Relaxed structures from a DFT study of Nb(NMe2)5 adsorbed on hydroxylated α-Al2O3(0001), with 15.3 bridging OH per nm²

They can include metastable forms and reference structures, such as a clean host or a free molecule. Learned potentials proposed many of the starting structures, and made any amorphous part.

The free adsorbate (C10H30N5Nb), relaxed in r2SCAN+rVV10:
46
C10H30N5Nb
Nb 0.042 0.021 -0.067
C -3.012 -0.577 0.146
N -1.952 0.219 -0.42
C -2.474 1.349 -1.155
H -3.721 -0.908 -0.629
H -3.6 -0.015 0.889
H -2.607 -1.462 0.64
H -3.074 1.009 -2.011
H -1.666 1.974 -1.537
H -3.126 1.989 -0.539
C 1.178 -0.347 2.814
N 1.349 -0.522 1.393
C 2.511 -1.329 1.096
H 0.338 0.318 3.021
H 0.986 -1.303 3.328
H 2.08 0.081 3.276
H 2.477 -2.316 1.582
H 3.427 -0.83 1.445
H 2.607 -1.495 0.022
C -1.223 2.418 1.619
N -0.119 1.82 0.905
C 1.113 2.52 1.224
H -2.137 1.85 1.459
H -1.028 2.455 2.703
H -1.396 3.456 1.298
H 1.962 2.079 0.7
H 1.041 3.578 0.93
H 1.332 2.499 2.302
C -0.902 -2.415 -1.562
N -0.225 -1.993 -0.35
C -0.133 -3.101 0.572
H -0.991 -1.59 -2.27
H -0.345 -3.227 -2.051
H -1.915 -2.795 -1.358
H 0.49 -3.912 0.167
H -1.123 -3.538 0.775
H 0.295 -2.778 1.519
C 1.169 1.887 -2.213
N 1.057 0.532 -1.707
C 1.779 -0.403 -2.549
H 0.653 2.588 -1.558
H 0.736 1.969 -3.22
H 2.222 2.194 -2.283
H 2.852 -0.163 -2.575
H 1.41 -0.366 -3.584
H 1.663 -1.422 -2.183

A slab (Al49C10H51N5NbO84), relaxed in r2SCAN+rVV10 with the first 35 atoms held:
200
Lattice="12.5758 0 0 -6.2879 10.891 0 0 0 31" pbc="T T F"
Al 0.001 0 5
Al 8.085 1.556 5
Al 3.594 3.112 5
Al -0.897 4.668 5
Al 7.187 6.224 5
Al 2.696 7.78 5
Al -1.796 9.335 5
O 11.002 0.59 5.137
O 1.299 1.069 5.137
O 3.871 1.453 5.137
O 6.511 2.146 5.137
O 9.383 2.625 5.137
O -0.621 3.009 5.137
O 2.019 3.702 5.137
O 4.892 4.181 5.137
O 7.464 4.565 5.137
O -2.472 5.258 5.137
O 0.401 5.737 5.137
O 2.972 6.121 5.137
O 5.612 6.814 5.137
O -4.091 7.293 5.137
O -1.519 7.677 5.137
O 1.121 8.369 5.137
O 3.994 8.848 5.137
O 6.565 9.233 5.137
O -3.37 9.925 5.137
O -0.498 10.404 5.137
O 2.074 10.789 5.137
Al 5.391 1.038 6.002
Al 0.899 2.594 6.002
Al 8.984 4.149 6.002
Al 4.492 5.705 6.002
Al 0.001 7.261 6.002
Al -4.49 8.817 6.002
Al 3.594 10.373 6.002
Al 2.696 0.519 6.281
Al 10.78 2.075 6.281
Al 6.289 3.631 6.281
Al 1.797 5.187 6.281
Al -2.694 6.743 6.281
Al 5.391 8.299 6.281
Al 0.899 9.854 6.281
O 4.275 0.066 7.281
O 6.789 0.56 7.278
O 9.598 0.933 7.278
O -0.216 1.622 7.28
O 2.297 2.116 7.278
O 5.107 2.489 7.279
O 7.869 3.177 7.281
O 10.382 3.671 7.278
O 0.615 4.045 7.279
O 3.376 4.733 7.281
O 5.89 5.227 7.278
O 8.7 5.601 7.279
O -1.115 6.289 7.28
O 1.399 6.783 7.279
O 4.208 7.156 7.28
O 6.971 7.845 7.281
O -3.092 8.339 7.278
O -0.283 8.712 7.279
O 2.479 9.4 7.281
O 4.992 9.895 7.278
O -4.774 10.268 7.279
Al 0.002 -0.001 8.151
Al 8.087 1.554 8.15
Al 3.595 3.111 8.151
Al -0.897 4.667 8.151
Al 7.188 6.222 8.151
Al 2.696 7.778 8.152
Al -1.795 9.334 8.151
Al 5.388 1.039 8.611
Al 0.895 2.594 8.611
Al 8.98 4.151 8.612
Al 4.489 5.707 8.612
Al -0.002 7.263 8.611
Al -4.493 8.818 8.612
Al 3.592 10.373 8.612
O 8.362 0.122 9.461
O 11.186 0.478 9.469
O 1.112 0.965 9.464
O 3.869 1.677 9.463
O 6.694 2.035 9.469
O 9.197 2.521 9.467
O -0.623 3.233 9.464
O 2.201 3.59 9.469
O 4.704 4.076 9.465
O 7.462 4.789 9.463
O -2.289 5.147 9.469
O 0.213 5.633 9.465
O 2.97 6.344 9.466
O 5.797 6.703 9.467
O 8.3 7.189 9.467
O -1.52 7.901 9.465
O 1.306 8.257 9.469
O 3.808 8.744 9.468
O 6.563 9.456 9.463
O -3.186 9.813 9.469
O -0.683 10.299 9.465
Al 2.696 0.517 10.386
Al 10.781 2.074 10.389
Al 6.289 3.631 10.388
Al 1.795 5.186 10.387
Al -2.693 6.743 10.389
Al 5.392 8.297 10.389
Al 0.902 9.853 10.385
Al 12.555 0.02 10.721
Al 8.065 1.577 10.721
Al 3.57 3.131 10.721
Al -0.923 4.689 10.721
Al 7.167 6.246 10.722
Al 2.674 7.8 10.725
Al -1.815 9.356 10.723
O 6.942 0.441 11.602
H 4.828 0.609 11.635
O 9.604 1.1 11.57
O -0.419 1.543 11.627
O 2.447 1.997 11.607
H 0.333 2.159 11.64
O 5.109 2.661 11.573
O 7.662 3.099 11.628
O -2.044 3.555 11.613
O 0.618 4.218 11.57
O 3.171 4.655 11.627
O 6.038 5.114 11.6
H 3.924 5.272 11.631
O 8.706 5.769 11.569
O -1.321 6.21 11.629
O 1.548 6.667 11.613
O 4.215 7.322 11.572
O 6.764 7.765 11.63
O -2.94 8.226 11.616
O -0.275 8.88 11.57
O 2.273 9.321 11.629
O 5.143 9.779 11.612
O -4.768 10.435 11.565
O -2.211 10.881 11.624
H 8.414 3.715 11.652
H -0.567 6.825 11.651
H 7.516 8.382 11.655
H 3.026 9.936 11.652
H 7.335 0.15 12.428
H 2.829 1.711 12.441
H -1.645 3.273 12.44
H 6.409 4.839 12.441
H 1.943 6.384 12.442
H -2.541 7.936 12.44
H 5.539 9.496 12.44
H 9.768 1.36 12.476
H 5.254 2.937 12.479
H 0.757 4.508 12.471
H 8.87 6.027 12.476
H 4.381 7.583 12.477
H -0.104 9.138 12.476
H -4.605 10.693 12.472
H 6.783 2.081 13.854
H 0.828 2.433 13.898
H 4.488 5.151 13.863
H -3.198 10.208 13.919
H 5.48 0.885 13.957
H 2.128 3.631 13.971
H 1.847 0.457 14.5
C 6.28 1.366 14.524
H 5.757 4.057 14.457
C 1.333 3.158 14.555
H 7.033 0.597 14.777
H 0.581 3.926 14.813
C 5.016 4.797 14.761
C -3.706 10.604 14.813
H 2.612 5.668 15.232
H 5.552 5.663 15.182
H -1.283 9.745 15.217
H -4.247 9.765 15.278
N 3.535 0.301 15.732
N 5.763 1.995 15.714
N 1.867 2.535 15.742
N 4.096 4.226 15.722
H 7.356 3.397 15.846
H 0.27 1.142 15.906
C 3.132 5.242 16.105
C -1.777 10.181 16.1
Nb 3.819 2.265 16.264
C 0.822 1.884 16.503
C 6.817 2.654 16.456
H 3.641 6.075 16.611
H -2.27 9.353 16.63
H 7.563 1.921 16.8
H 2.38 4.835 16.782
H -1.007 10.596 16.751
H 0.086 2.621 16.859
H 6.42 3.168 17.331
H 1.234 1.371 17.374
N 3.836 2.269 18.254
H 4.357 4.295 18.436
H 3.324 0.242 18.452
C 3.553 1.107 19.074
C 4.138 3.433 19.065
H 4.41 0.856 19.714
H 2.693 1.292 19.735
H 5.009 3.248 19.71
H 3.293 3.688 19.72

A slab (Al49C10H51N5NbO84), relaxed in r2SCAN+rVV10 with the first 35 atoms held:
200
Lattice="12.5758 0 0 -6.2879 10.891 0 0 0 31" pbc="T T F"
Al 0.001 0 5
Al 8.085 1.556 5
Al 3.594 3.112 5
Al -0.897 4.668 5
Al 7.187 6.224 5
Al 2.696 7.78 5
Al -1.796 9.335 5
O 11.002 0.59 5.137
O 1.299 1.069 5.137
O 3.871 1.453 5.137
O 6.511 2.146 5.137
O 9.383 2.625 5.137
O -0.621 3.009 5.137
O 2.019 3.702 5.137
O 4.892 4.181 5.137
O 7.464 4.565 5.137
O -2.472 5.258 5.137
O 0.401 5.737 5.137
O 2.972 6.121 5.137
O 5.612 6.814 5.137
O -4.091 7.293 5.137
O -1.519 7.677 5.137
O 1.121 8.369 5.137
O 3.994 8.848 5.137
O 6.565 9.233 5.137
O -3.37 9.925 5.137
O -0.498 10.404 5.137
O 2.074 10.789 5.137
Al 5.391 1.038 6.002
Al 0.899 2.594 6.002
Al 8.984 4.149 6.002
Al 4.492 5.705 6.002
Al 0.001 7.261 6.002
Al -4.49 8.817 6.002
Al 3.594 10.373 6.002
Al 2.696 0.519 6.281
Al 10.78 2.075 6.281
Al 6.289 3.631 6.281
Al 1.797 5.187 6.281
Al -2.694 6.742 6.281
Al 5.39 8.299 6.281
Al 0.899 9.854 6.281
O 4.276 0.065 7.281
O 6.789 0.559 7.278
O 9.598 0.933 7.279
O -0.216 1.621 7.281
O 2.297 2.115 7.278
O 5.107 2.489 7.279
O 7.868 3.177 7.281
O 10.382 3.671 7.278
O 0.615 4.045 7.278
O 3.376 4.733 7.28
O 5.89 5.227 7.278
O 8.7 5.601 7.279
O -1.114 6.288 7.281
O 1.399 6.783 7.279
O 4.208 7.156 7.279
O 6.97 7.845 7.281
O -3.093 8.338 7.278
O -0.284 8.712 7.279
O 2.478 9.401 7.28
O 4.992 9.894 7.278
O -4.775 10.268 7.28
Al 8.086 1.555 8.151
Al 3.595 3.11 8.15
Al -0.896 4.666 8.151
Al 7.188 6.222 8.15
Al 2.696 7.778 8.151
Al -1.796 9.333 8.151
Al -6.287 10.889 8.152
Al 5.387 1.038 8.612
Al 0.897 2.593 8.611
Al 8.981 4.15 8.611
Al 4.488 5.706 8.611
Al -0.003 7.262 8.612
Al -4.494 8.818 8.612
Al 3.59 10.374 8.611
O 8.36 0.121 9.465
O 11.186 0.477 9.469
O 1.112 0.963 9.468
O 3.867 1.676 9.462
O 6.695 2.033 9.468
O 9.197 2.519 9.464
O -0.621 3.233 9.461
O 2.202 3.59 9.468
O 4.704 4.076 9.463
O 7.462 4.788 9.463
O -2.29 5.146 9.47
O 0.214 5.632 9.467
O 2.969 6.344 9.464
O 5.794 6.701 9.469
O 8.297 7.187 9.466
O -1.521 7.9 9.464
O 1.303 8.258 9.469
O 3.806 8.745 9.465
O 6.563 9.455 9.466
O -3.187 9.813 9.468
O -0.684 10.3 9.468
Al 2.696 0.517 10.389
Al 10.782 2.073 10.384
Al 6.288 3.627 10.384
Al 1.797 5.185 10.389
Al -2.695 6.741 10.39
Al 5.387 8.297 10.387
Al 0.899 9.854 10.389
Al 12.554 0.019 10.725
Al 8.065 1.576 10.723
Al 3.571 3.13 10.72
Al -0.919 4.688 10.721
Al 7.162 6.241 10.72
Al 2.67 7.8 10.721
Al -1.817 9.356 10.722
O 6.941 0.446 11.616
O 9.605 1.1 11.57
O -0.422 1.541 11.629
O 2.447 1.999 11.611
O 5.112 2.655 11.56
O 7.667 3.101 11.624
O -2.042 3.55 11.6
H 8.417 3.72 11.637
O 0.621 4.211 11.57
O 3.173 4.653 11.626
O 6.039 5.107 11.606
H 3.926 5.27 11.638
O 8.7 5.771 11.574
O -1.322 6.207 11.631
O 1.549 6.666 11.613
O 4.21 7.328 11.57
O 6.763 7.765 11.627
O -2.944 8.224 11.603
H 7.514 8.383 11.633
O -0.277 8.88 11.57
O 2.272 9.321 11.629
O 5.141 9.778 11.613
O -4.769 10.432 11.571
O -2.22 10.876 11.63
H 4.82 0.602 11.654
H 0.332 2.155 11.652
H -0.57 6.824 11.656
H 3.025 9.936 11.651
H 7.341 0.154 12.439
H 2.843 1.716 12.439
H -1.647 3.26 12.426
H 6.42 4.819 12.439
H 1.947 6.385 12.44
H -2.567 7.946 12.441
H 5.536 9.495 12.441
H 9.776 1.359 12.476
H 5.274 2.913 12.467
H 0.784 4.471 12.476
H 8.841 6.053 12.479
H 4.35 7.619 12.471
H -0.113 9.139 12.476
H -4.6 10.69 12.477
H 6.575 2.344 13.906
H -2.278 5.039 13.87
H 4.369 5.508 13.879
H -4.483 8.127 13.862
H 8.971 3.869 13.955
H 5.692 6.68 13.963
H 5.352 3.516 14.467
C 9.781 4.324 14.53
C 4.885 6.221 14.541
H -3.24 7.009 14.471
C 6.06 2.752 14.79
H 10.518 3.537 14.772
H 4.146 7.003 14.797
C -3.969 7.765 14.765
H 8.459 1.84 15.222
H 5.488 1.925 15.24
H -3.418 8.621 15.187
H 6.219 8.69 15.208
N 7.011 3.311 15.728
N 9.277 4.948 15.728
N 5.398 5.585 15.729
N 7.667 7.219 15.721
H 3.776 4.219 15.879
H -1.677 6.315 15.882
C 7.959 2.276 16.101
C 6.721 8.258 16.089
Nb 7.339 5.267 16.266
C 4.335 4.953 16.481
C -2.231 5.574 16.479
H 7.44 1.452 16.613
H 7.242 9.085 16.594
H 8.726 2.667 16.77
H -1.5 4.821 16.812
H 3.608 5.703 16.828
H 5.955 7.872 16.761
H 4.728 4.434 17.356
H -2.618 6.082 17.364
N 7.34 5.268 18.257
H 6.782 3.253 18.446
H 7.896 7.284 18.445
C 7.023 4.112 19.071
C 7.655 6.425 19.071
H 7.868 3.841 19.72
H 6.161 4.314 19.724
H 8.515 6.224 19.726
H 6.808 6.695 19.718

A slab (Al49C10H51N5NbO84), relaxed in r2SCAN+rVV10 with the first 35 atoms held:
200
Lattice="12.5758 0 0 -6.2879 10.891 0 0 0 31" pbc="T T F"
Al 0.001 0 5
Al 8.085 1.556 5
Al 3.594 3.112 5
Al -0.897 4.668 5
Al 7.187 6.224 5
Al 2.696 7.78 5
Al -1.796 9.335 5
O 11.002 0.59 5.137
O 1.299 1.069 5.137
O 3.871 1.453 5.137
O 6.511 2.146 5.137
O 9.383 2.625 5.137
O -0.621 3.009 5.137
O 2.019 3.702 5.137
O 4.892 4.181 5.137
O 7.464 4.565 5.137
O -2.472 5.258 5.137
O 0.401 5.737 5.137
O 2.972 6.121 5.137
O 5.612 6.814 5.137
O -4.091 7.293 5.137
O -1.519 7.677 5.137
O 1.121 8.369 5.137
O 3.994 8.848 5.137
O 6.565 9.233 5.137
O -3.37 9.925 5.137
O -0.498 10.404 5.137
O 2.074 10.789 5.137
Al 5.391 1.038 6.002
Al 0.899 2.594 6.002
Al 8.984 4.149 6.002
Al 4.492 5.705 6.002
Al 0.001 7.261 6.002
Al -4.49 8.817 6.002
Al 3.594 10.373 6.002
Al 2.696 0.519 6.281
Al 10.78 2.075 6.281
Al 6.289 3.631 6.281
Al 1.797 5.187 6.281
Al -2.694 6.743 6.281
Al 5.39 8.299 6.281
Al 0.899 9.854 6.281
O 4.275 0.066 7.28
O 6.789 0.559 7.278
O 9.598 0.933 7.279
O -0.216 1.622 7.28
O 2.297 2.115 7.278
O 5.106 2.489 7.279
O 7.868 3.177 7.281
O 10.382 3.671 7.278
O 0.615 4.045 7.279
O 3.376 4.733 7.281
O 5.89 5.227 7.278
O 8.7 5.601 7.278
O -1.114 6.289 7.281
O 1.399 6.782 7.278
O 4.208 7.156 7.279
O 6.97 7.845 7.28
O -3.093 8.339 7.278
O -0.283 8.712 7.279
O 2.479 9.401 7.28
O 4.992 9.895 7.279
O -4.775 10.268 7.279
Al 7.187 6.223 8.149
Al 0.002 0 8.151
Al 8.086 1.555 8.151
Al 3.594 3.111 8.152
Al -0.897 4.666 8.151
Al 2.696 7.778 8.151
Al -1.795 9.334 8.15
Al 5.386 1.038 8.611
Al 0.896 2.595 8.612
Al 8.98 4.15 8.611
Al 4.489 5.706 8.612
Al -0.002 7.262 8.611
Al -4.494 8.818 8.612
Al 3.591 10.373 8.612
O 8.36 0.121 9.464
O 11.185 0.479 9.468
O 1.112 0.965 9.466
O 3.868 1.676 9.465
O 6.694 2.034 9.468
O 9.196 2.521 9.467
O -0.623 3.233 9.464
O 2.202 3.59 9.47
O 4.703 4.074 9.464
O 7.461 4.788 9.461
O -2.288 5.146 9.468
O 0.215 5.632 9.467
O 2.971 6.344 9.466
O 5.796 6.703 9.466
O 8.298 7.187 9.465
O -1.523 7.9 9.461
O 1.307 8.257 9.465
O 3.808 8.744 9.467
O 6.563 9.456 9.465
O -3.187 9.814 9.468
O -0.685 10.3 9.464
Al 2.696 0.517 10.388
Al 10.779 2.074 10.387
Al 6.287 3.629 10.385
Al 1.799 5.185 10.389
Al -2.695 6.742 10.385
Al 5.391 8.297 10.388
Al 0.9 9.853 10.383
Al 12.553 0.021 10.721
Al 8.061 1.576 10.724
Al 3.571 3.131 10.724
Al -0.92 4.688 10.721
Al 7.164 6.24 10.719
Al 2.673 7.8 10.723
Al -1.817 9.354 10.721
O 6.935 0.443 11.609
O 9.603 1.101 11.57
O -0.424 1.542 11.63
O 2.447 1.998 11.613
O 5.113 2.655 11.569
O 7.661 3.099 11.629
O -2.044 3.556 11.611
H 8.413 3.715 11.647
O 0.621 4.212 11.57
O 3.171 4.653 11.63
O 6.029 5.112 11.594
H 3.926 5.266 11.65
O 8.707 5.765 11.565
O -1.318 6.215 11.624
O 1.549 6.668 11.614
H -0.565 6.831 11.635
O 4.214 7.325 11.573
O 6.766 7.762 11.627
O -2.949 8.224 11.604
H 7.522 8.375 11.64
O -0.27 8.873 11.551
O 2.271 9.322 11.629
O 5.139 9.78 11.608
O -4.769 10.438 11.566
O -2.219 10.873 11.633
H 4.824 0.596 11.655
H 0.33 2.156 11.651
H 3.023 9.937 11.651
H 7.321 0.156 12.439
H 2.843 1.713 12.44
H -1.645 3.264 12.435
H 6.405 4.835 12.433
H 1.949 6.378 12.438
H -2.571 7.949 12.442
H 5.518 9.515 12.449
H 9.769 1.362 12.476
H 5.285 2.911 12.475
H 0.792 4.458 12.478
H 8.873 6.007 12.476
H 4.377 7.593 12.477
H -0.082 9.101 12.46
H -4.612 10.703 12.472
H -1.286 5.099 13.881
H 7.099 8.919 13.859
H -1.665 9.42 13.912
H 7.498 4.599 14.012
H 7.083 6.329 14.107
H -1.219 7.702 14.095
H -3.873 9.476 14.343
H 9.711 4.54 14.432
C -1.277 8.663 14.615
C 7.122 5.397 14.678
C -4.881 9.283 14.71
C -1.852 4.765 14.763
H 6.089 5.119 14.946
H -0.247 8.969 14.87
H -5.326 10.234 15.043
H -1.389 3.834 15.126
H 0.159 6.311 15.363
H 5.696 7.753 15.384
N 7.955 5.532 15.845
N -1.855 5.782 15.795
N 7.711 8.307 15.778
N -2.1 8.562 15.793
H -2.588 10.632 15.825
H 8.428 3.462 15.954
C -0.49 6.047 16.213
C 6.351 8.054 16.218
Nb -3.356 7.053 16.358
C -2.181 9.838 16.472
C 8.029 4.282 16.571
H -0.057 5.151 16.681
H 5.917 8.966 16.653
H -1.182 10.167 16.795
H 7.028 3.973 16.91
H -0.451 6.865 16.933
H 6.32 7.265 16.97
H -2.817 9.773 17.356
H 8.667 4.376 17.451
N -3.347 7.081 18.35
H -4.751 8.634 18.519
H -1.941 5.536 18.554
C -2.531 6.212 19.172
C -4.149 7.983 19.153
H -3.154 5.604 19.845
H -1.841 6.793 19.801
H 7.75 7.427 19.817
H -3.513 8.616 19.788

A slab (Al49C10H51N5NbO84), relaxed in r2SCAN+rVV10 with the first 35 atoms held:
200
Lattice="12.5758 0 0 -6.2879 10.891 0 0 0 31" pbc="T T F"
Al 0.001 0 5
Al 8.085 1.556 5
Al 3.594 3.112 5
Al -0.897 4.668 5
Al 7.187 6.224 5
Al 2.696 7.78 5
Al -1.796 9.335 5
O 11.002 0.59 5.137
O 1.299 1.069 5.137
O 3.871 1.453 5.137
O 6.511 2.146 5.137
O 9.383 2.625 5.137
O -0.621 3.009 5.137
O 2.019 3.702 5.137
O 4.892 4.181 5.137
O 7.464 4.565 5.137
O -2.472 5.258 5.137
O 0.401 5.737 5.137
O 2.972 6.121 5.137
O 5.612 6.814 5.137
O -4.091 7.293 5.137
O -1.519 7.677 5.137
O 1.121 8.369 5.137
O 3.994 8.848 5.137
O 6.565 9.233 5.137
O -3.37 9.925 5.137
O -0.498 10.404 5.137
O 2.074 10.789 5.137
Al 5.391 1.038 6.002
Al 0.899 2.594 6.002
Al 8.984 4.149 6.002
Al 4.492 5.705 6.002
Al 0.001 7.261 6.002
Al -4.49 8.817 6.002
Al 3.594 10.373 6.002
Al 2.696 0.519 6.281
Al 10.78 2.075 6.281
Al 6.289 3.631 6.281
Al 1.797 5.187 6.281
Al -2.694 6.742 6.281
Al 5.39 8.298 6.281
Al 0.899 9.854 6.281
O 4.275 0.066 7.28
O 6.788 0.559 7.277
O 9.598 0.933 7.279
O -0.217 1.622 7.28
O 2.297 2.116 7.278
O 5.106 2.489 7.279
O 7.868 3.177 7.281
O 10.382 3.67 7.278
O 0.615 4.045 7.279
O 3.376 4.733 7.282
O 5.89 5.226 7.279
O 8.699 5.6 7.279
O -1.114 6.288 7.28
O 1.399 6.782 7.279
O 4.208 7.156 7.279
O 6.97 7.844 7.281
O -3.093 8.338 7.277
O -0.283 8.712 7.278
O 2.479 9.4 7.281
O 4.992 9.894 7.278
O -4.775 10.268 7.278
Al -1.795 9.333 8.149
Al 0.001 -0.001 8.15
Al 8.085 1.554 8.151
Al 3.595 3.11 8.151
Al -0.897 4.666 8.15
Al 7.187 6.222 8.152
Al 2.697 7.778 8.152
Al 5.387 1.038 8.611
Al 0.896 2.594 8.611
Al 8.979 4.149 8.611
Al 4.489 5.705 8.612
Al -0.001 7.262 8.611
Al -4.495 8.817 8.611
Al 3.59 10.373 8.611
O 8.36 0.121 9.462
O 11.185 0.478 9.467
O 1.111 0.965 9.464
O 3.866 1.676 9.462
O 6.694 2.034 9.467
O 9.196 2.52 9.466
O -0.622 3.233 9.465
O 2.2 3.588 9.472
O 4.705 4.074 9.466
O 7.461 4.788 9.465
O -2.289 5.145 9.467
O 0.214 5.632 9.466
O 2.97 6.345 9.463
O 5.795 6.701 9.469
O 8.298 7.187 9.466
O -1.52 7.898 9.461
O 1.304 8.257 9.469
O 3.807 8.744 9.467
O 6.563 9.456 9.464
O -3.188 9.811 9.466
O -0.684 10.298 9.463
Al 2.694 0.517 10.386
Al 10.779 2.073 10.386
Al 6.289 3.629 10.39
Al 1.798 5.186 10.386
Al -2.694 6.739 10.383
Al 5.39 8.297 10.388
Al 0.899 9.853 10.388
Al 12.553 0.02 10.72
Al 8.063 1.576 10.722
Al 3.572 3.128 10.723
Al -0.921 4.687 10.721
Al 7.164 6.243 10.724
Al 2.673 7.801 10.723
Al -1.817 9.353 10.717
O 6.935 0.443 11.601
H 4.821 0.601 11.626
O 9.604 1.098 11.568
O -0.422 1.544 11.623
O 2.451 1.998 11.618
H 0.329 2.161 11.629
O 5.113 2.653 11.565
O 7.661 3.095 11.632
O -2.046 3.555 11.61
O 0.62 4.215 11.578
O 3.174 4.657 11.619
O 6.037 5.111 11.611
H 3.929 5.271 11.641
O 8.706 5.768 11.57
O -1.319 6.209 11.628
O 1.548 6.667 11.611
H -0.567 6.825 11.65
O 4.213 7.324 11.57
O 6.763 7.765 11.629
O -2.936 8.216 11.607
H 7.514 8.382 11.648
O -0.28 8.881 11.572
O 2.271 9.321 11.629
O 5.144 9.779 11.614
O -4.77 10.443 11.568
O -2.219 10.876 11.616
H 8.413 3.711 11.656
H 3.022 9.938 11.653
H 7.314 0.163 12.438
H -1.651 3.272 12.438
H 6.424 4.824 12.441
H 1.945 6.389 12.44
H -2.518 7.915 12.418
H 5.546 9.494 12.438
H 9.768 1.354 12.475
H 2.826 1.703 12.454
H 5.281 2.873 12.481
H 0.76 4.516 12.476
H 8.87 6.035 12.474
H 4.38 7.588 12.474
H -0.127 9.157 12.476
H -4.612 10.718 12.471
H -3.926 9.103 13.635
H 0.969 2.41 13.747
H 3.078 3.597 13.737
H 4.826 0.637 13.886
H 6.351 1.481 14.251
H -1.705 8.441 14.442
H -0.039 10.61 14.393
C 5.686 0.656 14.557
C -4.183 9.329 14.677
H -4.97 10.088 14.685
C 1.116 2.248 14.821
C 3.267 3.307 14.778
H 4.34 3.149 14.906
H 0.561 1.355 15.109
N 2.529 2.104 15.136
H -4.615 8.412 15.111
H 0.676 3.106 15.356
H 2.975 4.159 15.412
N -3.016 9.789 15.401
C -2.011 8.757 15.455
N 5.286 0.799 15.942
H -2.377 7.851 15.965
H -1.122 9.105 15.982
Nb 3.282 0.7 16.351
H 7.146 1.526 16.624
H 0.707 10.659 16.629
C 6.438 0.703 16.805
H 4.648 3.23 17.208
N 1.607 0.006 17.303
H -4.371 8.828 17.288
H 6.499 9.315 17.381
H -0.285 0.851 17.68
H 1.064 2 17.712
C -5.056 9.563 17.707
H 6.14 0.727 17.852
C 0.767 0.983 17.972
N 3.782 1.553 18.134
C 4.5 2.807 18.202
H 5.492 2.7 18.668
H 3.941 3.538 18.804
H -5.044 9.457 18.803
H 0.815 0.887 19.067
H 3.095 0.035 19.406
C 3.675 0.957 19.445
H 4.665 0.716 19.865
H 3.192 1.643 20.158
